Relaxed structures: P-6m2 WC(10-10) on P63/mcm Ti5Si3(10-10)

9 cells of WC(10-10) on 2 of Ti5Si3(10-10), with [1-219] along [1-213]; the film is strained by +4.0% and −1.4% in the plane and −0.7% along its normal. The learned potential PET-MAD placed the film on the substrate, for up to three pairs of terminations. DFT then relaxed up to 6 Å on each side of the interface, with the rest of the substrate held and the rest of the film rigid, and the same atoms of each slab alone.

The interface (45 C, 24 Si, 40 Ti and 45 W atoms), relaxed in r2SCAN+rVV10:
154
Lattice="5.1035 7.44 0 -5.1035 7.44 0 0 0 38.4" pbc="T T F"
Si 1.265 2.915 7.504
Si -1.266 4.53 7.505
Si 1.265 10.356 7.504
Si -1.266 11.97 7.505
Ti -1.284 1.917 7.608
Ti 1.281 5.529 7.607
Ti -1.284 9.357 7.608
Ti 1.281 12.969 7.607
Ti -1.275 6.496 9.088
Ti 3.829 6.496 9.088
Ti -3.829 8.384 9.087
Ti 1.275 8.384 9.087
Ti -2.551 3.721 9.649
Ti 2.552 3.721 9.649
Ti 0 3.72 9.656
Ti 0 11.16 9.656
Si -3.827 5.991 10.037
Si 1.276 5.991 10.037
Si -1.277 8.889 10.038
Si 3.826 8.889 10.038
Si 1.278 2.254 11.413
Si -1.275 5.185 11.414
Si 1.278 9.694 11.413
Si -1.275 12.625 11.414
Ti 0 0 11.805
Ti -2.551 7.44 11.805
Ti 0 7.44 11.805
Ti 2.552 7.44 11.805
Ti -1.276 2.79 12.322
Ti 1.276 4.65 12.322
Ti -1.276 10.23 12.322
Ti 1.276 12.09 12.322
Ti 1.289 1.892 13.94
Ti -1.267 5.589 13.944
Si -3.82 6.657 13.932
Si 3.818 8.223 13.932
Ti 1.265 9.29 13.943
Ti -1.291 12.987 13.94
Si 1.266 6.625 13.956
Si -1.268 8.255 13.957
Ti -1.269 2.84 15.412
Ti 1.266 12.037 15.411
Ti 1.251 4.703 15.622
Ti -1.253 10.174 15.623
Ti 2.524 7.389 16.107
Ti 5.102 7.439 16.069
Ti -2.528 7.488 16.106
Ti -0.002 7.439 16.162
Si 1.234 2.325 16.444
Si -1.326 5.145 16.438
Si 1.323 9.732 16.438
Si -1.237 12.553 16.443
Si -3.787 5.906 17.656
Si 3.78 8.971 17.657
Si 1.262 5.949 18.165
Si -1.27 8.928 18.168
Ti 2.549 11.158 18.291
Ti -0.096 3.578 18.37
Ti 0.091 11.298 18.37
Ti 2.549 3.719 18.453
Ti 3.89 6.561 18.556
Ti -3.898 8.314 18.555
Ti -1.423 6.372 18.659
Ti 1.411 8.505 18.659
C -1.403 4.535 20.046
C 1.396 10.337 20.045
C 0.32 2.095 20.104
C -0.758 8.575 20.15
C -0.329 12.775 20.103
C 0.753 6.291 20.151
C -3.077 7.051 20.154
C 3.067 7.821 20.155
C 2.548 3.715 20.443
W 3.4 9.909 20.9
W 1.695 12.401 20.9
W 0.57 4.135 20.997
W 2.799 5.771 20.991
W 5.1 7.435 20.955
W -2.806 9.099 20.99
W -0.578 10.735 20.997
W -1.141 6.629 21.117
W 1.133 8.239 21.117
C -0.575 3.29 22.628
C 3.962 6.602 22.646
C -3.97 8.268 22.645
C 0.566 11.579 22.628
C 1.69 4.96 22.699
C -2.297 5.756 22.676
C -0.004 7.434 22.74
C 2.288 9.113 22.676
C -1.697 9.909 22.699
W 1.411 2.885 23.49
W -0.29 5.357 23.507
W 1.99 7.012 23.514
W -1.999 7.857 23.513
W 4.254 8.675 23.472
W 0.282 9.511 23.507
W 2.547 11.155 23.464
W -1.419 11.984 23.49
W 0.841 13.634 23.472
C 0.28 2.06 25.168
C 2.548 3.713 25.168
C -1.421 4.54 25.168
C 0.847 6.194 25.168
C -3.123 7.02 25.168
C 3.115 7.847 25.168
C -0.854 8.674 25.168
C 1.414 10.327 25.168
C -0.287 12.807 25.168
W 0.562 4.13 25.993
W 2.831 5.783 25.993
W -1.139 6.61 25.993
W 5.099 7.436 25.993
W 1.129 8.263 25.993
W -2.84 9.089 25.993
W 3.398 9.916 25.993
W -0.572 10.743 25.993
W 1.697 12.396 25.993
C -0.574 3.301 27.662
C 1.694 4.955 27.662
C -2.275 5.781 27.662
C 3.962 6.608 27.662
C -0.007 7.435 27.662
C -3.976 8.261 27.662
C 2.261 9.088 27.662
C -1.708 9.915 27.662
C 0.56 11.568 27.662
W 1.413 2.891 28.508
W -0.289 5.37 28.508
W 1.98 7.024 28.508
W -1.99 7.851 28.508
W 4.248 8.677 28.508
W 0.278 9.504 28.508
W 2.547 11.157 28.508
W -1.423 11.984 28.508
W 0.846 13.637 28.508
C 0.277 2.064 30.214
C 2.545 3.717 30.214
C -1.424 4.544 30.214
C 0.844 6.197 30.214
C -3.125 7.024 30.214
C 3.112 7.85 30.214
C -0.857 8.677 30.214
C 1.411 10.33 30.214
C -0.29 12.81 30.214
W 0.562 4.132 30.907
W 2.831 5.785 30.907
W -1.139 6.612 30.907
W 5.099 7.439 30.907
W 1.129 8.265 30.907
W -2.84 9.092 30.907
W 3.398 9.918 30.907
W -0.572 10.745 30.907
W 1.697 12.399 30.907

The strained slab of P-6m2 WC(10-10) alone (45 C and 45 W atoms), relaxed in r2SCAN+rVV10:
90
Lattice="5.1035 7.44 0 -5.1035 7.44 0 0 0 24" pbc="T T F"
C 0.272 2.06 6.739
C 2.54 3.713 6.739
C -1.429 4.54 6.739
C 0.839 6.194 6.739
C -3.13 7.02 6.739
C 3.108 7.847 6.739
C -0.862 8.674 6.739
C 1.407 10.327 6.739
C -0.295 12.807 6.739
W 0.556 4.127 7.316
W 2.824 5.781 7.316
W -1.145 6.607 7.316
W 5.092 7.434 7.316
W 1.123 8.261 7.316
W -2.846 9.087 7.316
W 3.391 9.914 7.316
W -0.578 10.741 7.316
W 1.69 12.394 7.316
C -0.578 3.3 9.027
C 1.69 4.954 9.027
C -2.279 5.78 9.027
C 3.958 6.607 9.027
C -0.011 7.434 9.027
C -3.981 8.26 9.027
C 2.257 9.087 9.027
C -1.712 9.914 9.027
C 0.556 11.567 9.027
W 1.407 2.887 9.838
W -0.295 5.367 9.838
W 1.974 7.02 9.838
W -1.996 7.847 9.838
W 4.242 8.674 9.838
W 0.272 9.5 9.838
W 2.541 11.154 9.838
W -1.429 11.98 9.838
W 0.84 13.634 9.838
C 0.273 2.059 11.512
C 2.541 3.713 11.512
C -1.428 4.539 11.512
C 0.84 6.193 11.512
C -3.13 7.019 11.512
C 3.108 7.846 11.512
C -0.861 8.673 11.512
C 1.407 10.326 11.512
C -0.294 12.806 11.512
W 0.555 4.129 12.337
W 2.824 5.782 12.337
W -1.146 6.609 12.337
W 5.092 7.435 12.337
W 1.123 8.262 12.337
W -2.847 9.089 12.337
W 3.391 9.915 12.337
W -0.579 10.742 12.337
W 1.69 12.395 12.337
C -0.581 3.3 14.007
C 1.687 4.954 14.007
C -2.282 5.781 14.007
C 3.956 6.607 14.007
C -0.014 7.434 14.007
C -3.983 8.261 14.007
C 2.254 9.087 14.007
C -1.715 9.914 14.007
C 0.553 11.567 14.007
W 1.406 2.89 14.852
W -0.296 5.37 14.852
W 1.973 7.023 14.852
W -1.997 7.85 14.852
W 4.241 8.676 14.852
W 0.271 9.503 14.852
W 2.54 11.156 14.852
W -1.43 11.983 14.852
W 0.839 13.636 14.852
C 0.27 2.063 16.558
C 2.538 3.716 16.558
C -1.431 4.543 16.558
C 0.837 6.196 16.558
C -3.132 7.023 16.558
C 3.105 7.85 16.558
C -0.864 8.676 16.558
C 1.404 10.329 16.558
C -0.297 12.809 16.558
W 0.555 4.131 17.251
W 2.824 5.784 17.251
W -1.146 6.611 17.251
W 5.092 7.438 17.251
W 1.122 8.264 17.251
W -2.847 9.091 17.251
W 3.391 9.918 17.251
W -0.579 10.744 17.251
W 1.69 12.398 17.251

The interface (45 C, 24 Si, 40 Ti and 45 W atoms), relaxed in r2SCAN+rVV10:
154
Lattice="5.1035 7.44 0 -5.1035 7.44 0 0 0 38.4" pbc="T T F"
Si 1.276 2.251 7.447
Si -1.277 5.204 7.446
Si 1.276 9.691 7.447
Si -1.277 12.644 7.446
Ti 0.001 0.006 7.816
Ti -2.553 7.449 7.818
Ti 0 7.446 7.816
Ti 2.55 7.449 7.818
Ti -1.27 2.777 8.305
Ti 1.278 4.681 8.289
Ti -1.27 10.217 8.305
Ti 1.278 12.121 8.289
Si -3.829 6.625 9.948
Si 1.274 6.625 9.948
Si -1.274 8.258 9.95
Si 3.83 8.258 9.95
Ti 1.277 1.898 9.985
Ti -1.278 5.544 9.985
Ti 1.277 9.338 9.985
Ti -1.278 12.984 9.985
Ti -1.277 2.793 11.565
Ti 1.274 4.647 11.562
Ti -1.277 10.233 11.565
Ti 1.274 12.087 11.562
Ti 0.001 0 12.092
Ti -2.552 7.441 12.091
Ti 0.001 7.44 12.092
Ti 2.552 7.441 12.091
Si 1.276 2.261 12.473
Si -1.276 5.179 12.473
Si 1.276 9.701 12.473
Si -1.276 12.619 12.473
Si -3.828 5.981 13.863
Si 1.276 5.981 13.863
Si -1.276 8.899 13.863
Si 3.828 8.899 13.863
Ti -2.552 3.72 14.272
Ti 0.004 3.718 14.295
Ti 2.552 3.72 14.268
Ti -0.005 11.162 14.295
Ti -1.28 6.516 14.747
Ti 1.279 8.364 14.746
Ti 3.828 6.508 14.759
Ti -3.828 8.372 14.759
Si 1.341 2.88 16.424
Si -1.305 4.589 16.389
Ti -3.844 5.641 16.376
Ti 1.232 5.662 16.359
Ti -1.232 9.217 16.359
Ti 3.843 9.238 16.377
Si 1.305 10.29 16.388
Si -1.341 12 16.424
Ti -1.434 6.311 18.335
Ti 3.764 6.425 18.26
Ti -3.764 8.453 18.26
Ti 1.435 8.569 18.334
Ti -0.076 3.638 18.48
Ti -2.552 3.719 18.485
Ti 0.076 11.241 18.48
Ti 2.551 3.72 18.617
Si 1.268 5.898 18.77
Si -4.002 6.04 18.798
Si 4.002 8.838 18.799
Si -1.269 8.981 18.77
C 0.315 2.091 20.117
C -1.369 4.616 20.105
C -3.044 7.045 20.124
C 3.042 7.833 20.124
C 1.367 10.262 20.105
C -0.317 12.787 20.117
C 0.814 6.271 20.499
C -0.816 8.607 20.499
C 2.551 3.719 20.582
W -1.715 2.516 21.006
W 5.103 7.439 20.967
W 1.713 12.362 21.006
W 0.584 4.152 21.099
W 2.834 5.782 21.07
W -1.148 6.605 21.138
W 1.146 8.273 21.138
W -2.836 9.096 21.07
W -0.585 10.726 21.099
C -0.571 3.302 22.713
C -2.285 5.768 22.731
C 3.979 6.622 22.694
C -3.981 8.255 22.694
C 2.283 9.11 22.731
C 0.57 11.576 22.713
C 1.705 4.971 22.795
C -0.001 7.439 22.815
C -1.707 9.906 22.795
W -0.844 1.235 23.53
W 2.551 11.159 23.546
W 0.843 13.642 23.53
W 1.412 2.888 23.567
W -0.289 5.372 23.578
W 1.995 7.027 23.572
W -1.996 7.851 23.572
W 0.287 9.505 23.578
W -1.413 11.99 23.567
C 0.283 2.065 25.234
C -1.418 4.545 25.234
C 0.85 6.198 25.234
C -3.119 7.025 25.234
C 3.119 7.851 25.234
C -0.851 8.678 25.234
C 1.417 10.331 25.234
C -2.552 11.158 25.234
C -0.284 12.811 25.234
W -0.001 0.001 26.059
W -1.702 2.481 26.059
W 0.566 4.134 26.059
W -3.404 4.961 26.059
W 2.834 5.787 26.059
W -1.135 6.614 26.059
W 1.133 8.267 26.059
W -2.836 9.094 26.059
W -0.568 10.747 26.059
C -0.571 3.306 27.729
C 1.698 4.959 27.729
C -2.272 5.786 27.729
C 3.966 6.612 27.729
C -0.003 7.439 27.729
C -3.973 8.266 27.729
C 2.265 9.092 27.729
C -1.705 9.919 27.729
C 0.564 11.572 27.729
W -0.852 1.242 28.574
W 1.416 2.895 28.574
W -2.553 3.722 28.574
W -0.285 5.375 28.574
W -4.255 6.202 28.574
W 1.983 7.028 28.574
W -1.986 7.855 28.574
W 0.282 9.508 28.574
W -1.419 11.988 28.574
C 0.28 2.068 30.28
C 2.549 3.721 30.28
C -1.421 4.548 30.28
C 0.847 6.201 30.28
C -3.122 7.028 30.28
C 3.116 7.855 30.28
C -0.854 8.681 30.28
C 1.415 10.335 30.28
C -0.287 12.815 30.28
W -0.001 0.003 30.973
W -1.702 2.483 30.973
W 0.566 4.136 30.973
W -3.404 4.963 30.973
W 2.834 5.79 30.973
W -1.135 6.616 30.973
W 1.133 8.27 30.973
W -2.836 9.096 30.973
W -0.568 10.75 30.973

The interface (45 C, 24 Si, 40 Ti and 45 W atoms), relaxed in r2SCAN+rVV10:
154
Lattice="5.1035 7.44 0 -5.1035 7.44 0 0 0 38.4" pbc="T T F"
Ti -1.278 6.434 7.465
Ti 3.826 6.434 7.465
Ti -3.827 8.451 7.465
Ti 1.276 8.451 7.465
Ti 0.002 3.72 7.893
Ti 2.549 3.721 7.89
Ti 0.002 11.16 7.893
Ti 2.549 11.162 7.89
Si -3.828 5.988 8.114
Si 1.275 5.988 8.114
Si -1.275 8.893 8.109
Si 3.829 8.893 8.109
Si 1.278 2.285 9.655
Si -1.275 5.155 9.654
Si 1.278 9.725 9.655
Si -1.275 12.595 9.654
Ti 0 0.001 9.953
Ti -2.551 7.44 9.951
Ti 0 7.441 9.953
Ti 2.552 7.44 9.951
Ti -1.276 2.781 10.536
Ti 1.276 4.658 10.537
Ti -1.275 10.221 10.536
Ti 1.276 12.098 10.537
Ti 1.276 1.86 12.123
Ti -1.276 5.58 12.123
Ti 3.828 5.58 12.123
Si -3.828 6.638 12.123
Si 1.276 6.638 12.123
Si -1.276 8.242 12.123
Si 3.828 8.242 12.123
Ti 1.276 9.3 12.123
Ti -1.273 2.794 13.714
Ti 1.286 4.64 13.712
Ti -1.271 10.229 13.718
Ti 1.287 12.073 13.706
Ti -5.099 7.433 14.251
Ti -2.549 7.433 14.253
Ti 0.005 7.434 14.255
Ti 2.559 7.431 14.253
Si -1.271 5.155 14.645
Si 1.285 9.713 14.644
Si 1.272 2.273 14.662
Si -1.258 12.594 14.663
Si -3.836 5.964 15.997
Si 1.29 5.974 16.008
Si -1.278 8.887 16.01
Si 3.852 8.893 16
Ti -2.54 3.71 16.49
Ti -0.009 3.743 16.527
Ti 0.028 11.115 16.527
Ti -2.544 11.153 16.504
Ti -1.276 6.484 16.872
Ti 3.854 6.492 16.918
Ti -3.831 8.363 16.912
Ti 1.288 8.376 16.867
Ti -3.847 5.633 18.506
Ti 3.889 9.2 18.506
Si 1.375 2.927 18.582
Ti 1.264 5.946 18.583
Ti -1.236 8.901 18.581
Si -1.348 11.913 18.583
Si -1.26 4.574 18.758
Si 1.304 10.281 18.756
C -2.512 3.704 20.248
C -0.198 5.354 20.199
C 0.268 9.495 20.201
C 2.012 6.987 20.262
C -1.93 7.864 20.283
C -0.826 1.246 20.421
C 1.471 2.89 20.42
C -4.199 6.162 20.421
C -1.391 11.956 20.42
W 0.037 7.425 21.006
W -0.534 3.275 21.097
W 1.743 4.924 21.113
W -2.226 5.781 21.062
W 4.004 6.61 21.053
W -3.923 8.236 21.055
W 2.302 9.067 21.061
W -1.664 9.922 21.118
W 0.613 11.57 21.098
C -1.67 2.462 22.745
C -3.353 4.943 22.747
C 2.88 5.783 22.746
C -1.091 6.598 22.729
C -5.064 7.422 22.735
C 1.17 8.246 22.728
C -2.8 9.062 22.75
C 0.599 4.116 22.77
C -0.519 10.729 22.773
W 0.321 2.047 23.572
W -1.378 4.531 23.566
W 0.888 6.189 23.567
W -3.075 7.007 23.564
W 3.155 7.837 23.563
W -0.808 8.654 23.568
W 1.459 10.312 23.567
W -2.512 11.142 23.589
W -0.241 12.796 23.572
C -0.809 1.22 25.242
C 1.459 2.873 25.242
C -2.511 3.7 25.242
C -0.242 5.353 25.242
C -4.212 6.18 25.242
C 2.026 7.007 25.242
C -1.944 7.833 25.242
C 0.325 9.487 25.242
C -1.376 11.967 25.242
W -0.527 3.289 26.067
W 1.742 4.943 26.067
W -2.228 5.769 26.067
W 4.01 6.596 26.067
W 0.04 7.423 26.067
W -3.929 8.249 26.067
W 2.308 9.076 26.067
W -1.661 9.903 26.067
W 0.607 11.556 26.067
C -1.663 2.461 27.736
C 0.605 4.114 27.736
C -3.364 4.941 27.736
C 2.873 5.768 27.736
C -1.096 6.595 27.736
C -5.066 7.421 27.736
C 1.172 8.248 27.736
C -2.797 9.075 27.736
C -0.529 10.728 27.736
W 0.323 2.05 28.582
W -1.378 4.53 28.582
W 0.89 6.184 28.582
W -3.079 7.01 28.582
W 3.159 7.837 28.582
W -0.811 8.664 28.582
W 1.457 10.317 28.582
W -2.512 11.144 28.582
W -0.244 12.797 28.582
C -0.812 1.224 30.288
C 1.456 2.877 30.288
C -2.513 3.704 30.288
C -0.245 5.357 30.288
C -4.215 6.184 30.288
C 2.023 7.01 30.288
C -1.946 7.837 30.288
C 0.322 9.49 30.288
C -1.379 11.97 30.288
W -0.527 3.292 30.981
W 1.741 4.945 30.981
W -2.228 5.772 30.981
W 4.01 6.598 30.981
W 0.04 7.425 30.981
W -3.929 8.252 30.981
W 2.308 9.078 30.981
W -1.661 9.905 30.981
W 0.607 11.558 30.981
